Relaxed structures: Pm-3m YMg(110) on F-43m GaP(110)

1 cell of YMg(110) on 1 of GaP(110), with [001] along [1-10]; the film is strained by +1.1% and +1.1% in the plane and −0.3% along its normal. The learned potential PET-MAD placed the film on the substrate, for up to three pairs of terminations. DFT then relaxed up to 6 Å on each side of the interface, with the rest of the substrate held and the rest of the film rigid, and the same atoms of each slab alone.

The interface (10 Ga, 5 Mg, 10 P and 5 Y atoms), relaxed in r2SCAN+rVV10:
30
Lattice="3.8427 0 0 0 5.4344 0 0 0 43.2" pbc="T T F"
P 3.837 1.202 6.509
Ga 1.916 2.338 7.109
Ga 3.842 0.001 8.559
P 1.919 4.078 8.645
P 3.842 1.336 10.536
Ga 1.922 2.704 10.573
Ga 0 0 12.472
P 1.921 4.076 12.472
P 0 1.359 14.394
Ga 1.921 2.717 14.394
Ga 0 0 16.315
P 1.921 4.076 16.315
P 0 1.359 18.236
Ga 1.921 2.717 18.236
P 1.922 4.078 20.155
Ga 0.001 5.432 20.158
P 0.002 1.355 22.085
Ga 1.923 2.728 22.077
P 1.924 4.01 24.067
Ga 0.003 0.219 24.155
Y 0.003 2.879 25.873
Mg 1.924 0.197 26.253
Mg 1.925 2.919 28.632
Y 0.003 0.199 28.835
Mg 1.925 0.193 31.415
Y 0.003 2.911 31.415
Mg 1.926 2.913 34.039
Y 3.842 0.193 34.108
Y 0 2.903 36.608
Mg 1.922 0.187 36.758

The strained slab of Pm-3m YMg(110) alone (5 Mg and 5 Y atoms), relaxed in r2SCAN+rVV10:
10
Lattice="3.8427 0 0 0 5.4344 0 0 0 24" pbc="T T F"
Mg 1.928 0.21 6.577
Y 0.007 2.928 6.815
Y 0.006 0.213 9.253
Mg 1.928 2.931 9.398
Mg 1.929 0.215 12.009
Y 0.007 2.933 12.009
Mg 1.93 2.936 14.633
Y 0.003 0.216 14.702
Y 0.004 2.925 17.202
Mg 1.926 0.209 17.351
